Relaxed point defects in Zr3SnO8 (P-43m)

Each is one defect in a periodic cell, named by the atoms that it adds and removes. Nearby atoms may have rearranged, and its site needn't be the most stable one. Unless it was free, the lattice is the bulk crystal's, which may come from another functional.

One interstitial Co atom (CoO64Sn8Zr24, atomic moments summing to 1.1 μB), loosely relaxed in r2SCAN:
97
Lattice="10.257 0 0 0 10.257 0 0 0 10.257" pbc="T T T"
Sn 10.254 5.116 0.036
O 1.095 1.134 1.135
O 6.213 1.14 1.148
O 3.986 4.029 1.131
O 9.058 3.963 1.12
O 1.15 6.315 1.114
O 6.292 6.262 1.139
O 9.102 9.077 1.131
O 3.969 9.166 1.151
O 8.726 1.422 1.429
O 1.386 3.73 1.384
O 3.689 6.656 1.429
O 6.59 8.777 1.443
O 3.586 1.535 1.539
O 6.605 3.642 1.495
O 8.795 6.576 1.478
O 1.464 8.777 1.486
Zr 10.145 2.518 2.522
Zr 2.599 5.231 2.521
Zr 5.166 2.57 2.576
Zr 7.683 5.131 2.575
Zr 5.135 7.716 2.566
Zr 10.241 7.689 2.574
Zr 2.545 10.21 2.577
Zr 7.657 10.234 2.565
Co 2.399 2.716 2.72
O 6.611 6.624 3.634
O 8.748 8.76 3.631
O 1.387 1.38 3.733
O 6.602 1.486 3.65
O 3.746 3.728 3.729
O 8.792 3.664 3.671
O 1.459 6.596 3.656
O 3.633 8.774 3.656
O 1.195 3.94 3.942
O 3.986 1.13 4.032
O 9.058 1.114 3.97
O 6.311 4.011 4.019
O 4 6.312 3.968
O 9.117 6.259 4.005
O 1.104 9.071 4.014
O 6.252 9.123 3.966
Sn 10.255 0.031 5.122
Zr 7.683 2.568 5.137
Sn 0.03 5.071 5.079
Sn 5.084 5.115 5.119
Zr 2.54 7.69 5.134
Zr 7.696 7.675 5.124
Zr 2.599 2.518 5.234
Sn 5.129 10.234 5.16
O 1.149 1.113 6.318
O 6.292 1.131 6.27
O 4 3.964 6.315
O 9.115 3.998 6.266
O 6.249 6.248 6.255
O 1.11 6.253 6.254
O 3.98 9.078 6.276
O 9.121 9.117 6.251
O 8.794 1.472 6.583
O 6.613 3.626 6.634
O 1.455 3.657 6.598
O 3.636 6.577 6.58
O 8.745 6.62 6.627
O 1.484 8.758 6.628
O 6.598 8.77 6.583
O 3.689 1.425 6.66
Zr 5.134 2.561 7.72
Zr 10.241 2.567 7.696
Zr 2.54 5.132 7.693
Zr 7.695 5.117 7.681
Zr 5.122 7.665 7.669
Zr 10.248 7.674 7.678
Zr 2.547 10.236 7.717
Zr 7.706 10.244 7.671
O 6.588 1.434 8.785
O 1.465 1.484 8.78
O 8.748 3.625 8.767
O 3.632 3.654 8.776
O 1.484 6.626 8.759
O 6.595 6.574 8.778
O 3.672 8.786 8.788
O 8.783 8.763 8.769
O 9.102 1.125 9.084
O 1.104 4.011 9.075
O 6.251 3.957 9.132
O 9.12 6.246 9.123
O 3.978 6.274 9.082
O 1.145 9.12 9.123
O 6.282 9.08 9.089
O 3.969 1.149 9.17
Zr 2.546 2.574 10.214
Zr 7.656 2.559 10.24
Sn 5.13 5.158 10.237
Zr 2.548 7.714 10.238
Sn 5.148 10.221 10.224
Sn 10.222 10.243 10.25
Zr 7.705 7.665 10.25

One interstitial Co atom (CoO64Sn8Zr24, charge +2, atomic moments summing to 2.9 μB), loosely relaxed in r2SCAN:
97
Lattice="10.257 0 0 0 10.257 0 0 0 10.257" pbc="T T T"
O 6.246 1.145 1.126
O 1.142 1.156 1.12
O 3.957 3.978 1.122
O 9.117 3.982 1.12
O 1.142 6.26 1.125
O 6.257 6.262 1.128
O 3.976 9.134 1.125
O 9.117 9.125 1.128
O 3.651 1.47 1.446
O 8.728 1.467 1.44
O 1.448 3.669 1.435
O 6.633 3.665 1.44
O 3.659 6.648 1.439
O 8.773 6.609 1.445
O 1.46 8.742 1.439
O 6.602 8.777 1.44
Co 2.555 2.581 2.527
Zr 5.286 2.559 2.543
Zr 10.088 2.563 2.537
Zr 7.685 5.163 2.539
Zr 2.555 5.297 2.542
Zr 5.157 7.696 2.54
Zr 10.217 7.699 2.54
Zr 2.56 10.097 2.542
Zr 7.687 10.221 2.539
O 1.469 1.478 3.627
O 6.644 1.462 3.641
O 3.658 3.658 3.632
O 8.735 3.666 3.638
O 6.594 6.601 3.646
O 1.456 6.654 3.64
O 3.656 8.735 3.637
O 8.773 8.781 3.645
O 3.976 1.145 3.955
O 9.129 1.15 3.952
O 1.15 3.984 3.95
O 6.25 3.975 3.959
O 3.969 6.252 3.955
O 9.113 6.264 3.955
O 1.143 9.139 3.955
O 6.257 9.119 3.953
Sn 5.119 0.004 5.101
Zr 7.689 2.563 5.138
Sn 0.001 5.12 5.095
Sn 5.13 5.136 5.105
Zr 2.558 7.695 5.138
Zr 7.687 7.688 5.12
Sn 10.239 10.248 5.111
Zr 2.563 2.56 5.261
O 1.148 1.143 6.22
O 6.263 1.151 6.24
O 3.979 3.978 6.225
O 9.12 3.971 6.238
O 1.146 6.26 6.239
O 3.97 9.118 6.238
O 6.267 6.269 6.253
O 9.106 9.104 6.251
O 3.663 1.461 6.621
O 8.781 1.453 6.578
O 1.463 3.659 6.619
O 6.605 3.661 6.585
O 3.661 6.603 6.58
O 8.778 6.597 6.58
O 1.456 8.776 6.582
O 6.595 8.781 6.577
Zr 5.157 2.563 7.667
Zr 10.219 2.564 7.665
Zr 7.689 5.14 7.672
Zr 2.559 5.159 7.665
Zr 5.139 7.688 7.67
Zr 10.238 7.687 7.671
Zr 2.56 10.22 7.664
Zr 7.687 10.237 7.67
O 1.457 1.459 8.707
O 3.656 3.66 8.708
O 6.596 1.456 8.757
O 8.771 3.656 8.752
O 1.462 6.602 8.756
O 6.598 6.599 8.762
O 3.663 8.779 8.755
O 8.78 8.78 8.762
O 3.971 1.146 9.108
O 9.113 1.147 9.097
O 1.14 3.976 9.101
O 6.256 3.974 9.097
O 3.974 6.261 9.096
O 9.109 6.267 9.092
O 1.148 9.118 9.095
O 6.269 9.108 9.089
Zr 2.557 2.56 10.063
Sn 0.005 0.002 10.237
Zr 7.683 2.564 10.199
Sn 5.115 5.117 10.243
Sn 10.253 5.129 10.23
Zr 2.56 7.695 10.198
Zr 7.689 7.69 10.221
Sn 5.129 10.25 10.224

One interstitial Co atom (CoO64Sn8Zr24, charge +4, atomic moments summing to 0.9 μB), loosely relaxed in r2SCAN:
97
Lattice="10.257 0 0 0 10.257 0 0 0 10.257" pbc="T T T"
Sn 0.079 0.138 0.067
O 6.068 1.235 1.125
O 9.084 4.011 1.112
O 4.003 4.061 1.068
O 1.202 6.212 1.099
O 6.266 6.338 1.149
O 9.191 9.135 1.109
O 4.029 9.212 1.186
O 8.602 1.449 1.364
O 6.611 3.725 1.398
O 8.799 6.596 1.409
O 3.695 6.723 1.43
O 6.629 8.84 1.391
O 1.488 3.606 1.525
O 1.504 8.703 1.461
O 3.329 1.615 1.628
O 0.918 1.09 1.76
Zr 2.681 5.298 2.415
Zr 9.791 2.639 2.489
Zr 7.605 5.212 2.525
Zr 5.219 7.725 2.536
Zr 10.223 7.67 2.54
Zr 5.221 2.528 2.579
Zr 2.647 9.954 2.59
Zr 7.699 10.208 2.556
Co 2.09 2.4 2.728
O 3.348 3.465 3.52
O 6.807 1.541 3.577
O 8.8 8.781 3.608
O 8.604 3.771 3.679
O 1.401 6.364 3.678
O 6.582 6.608 3.689
O 3.694 8.625 3.713
O 4.331 1.064 3.893
O 6.066 3.973 3.891
O 3.957 6.128 3.915
O 6.309 9.128 3.924
O 1.998 1.14 4.002
O 9.243 1.176 3.967
O 0.926 3.391 4.038
O 9.112 6.281 3.956
O 1.142 8.968 3.989
Sn 0.06 5.072 4.993
Sn 0.114 0.004 5.118
Zr 7.746 7.721 5.106
Zr 7.695 2.566 5.169
Sn 5.181 5.191 5.16
Zr 2.549 7.612 5.166
Sn 5.203 10.158 5.213
Zr 2.604 2.569 5.448
O 6.289 1.212 6.229
O 4.015 3.942 6.171
O 9.184 4.012 6.247
O 1.154 6.216 6.23
O 9.142 9.165 6.219
O 6.304 6.339 6.283
O 3.957 9.08 6.298
O 1.123 1.141 6.423
O 6.618 3.742 6.536
O 6.588 8.854 6.533
O 8.779 1.522 6.616
O 3.711 6.562 6.564
O 8.79 6.66 6.579
O 1.494 8.769 6.613
O 3.691 1.406 6.709
O 1.487 3.671 6.704
Zr 7.741 5.188 7.636
Zr 7.744 0.013 7.663
Zr 5.207 2.586 7.65
Zr 10.203 2.58 7.725
Zr 2.553 5.217 7.693
Zr 5.168 7.702 7.68
Zr 10.233 7.726 7.66
Zr 2.544 10.217 7.758
O 3.691 3.707 8.656
O 1.472 6.656 8.737
O 8.787 8.801 8.72
O 6.582 1.436 8.755
O 8.787 3.715 8.785
O 6.607 6.58 8.8
O 3.714 8.833 8.823
O 1.4 1.45 9.024
O 6.258 3.969 9.042
O 9.114 1.166 9.116
O 3.983 6.294 9.099
O 9.128 6.323 9.059
O 6.307 9.096 9.05
O 3.963 1.227 9.224
O 1.194 4.035 9.183
O 1.154 9.157 9.164
Zr 2.675 2.722 10.08
Zr 7.601 2.591 10.167
Sn 5.211 5.18 10.2
Sn 10.209 5.178 10.22
Zr 2.558 7.703 10.181
Zr 7.744 7.747 10.194
Sn 5.166 10.227 10.173
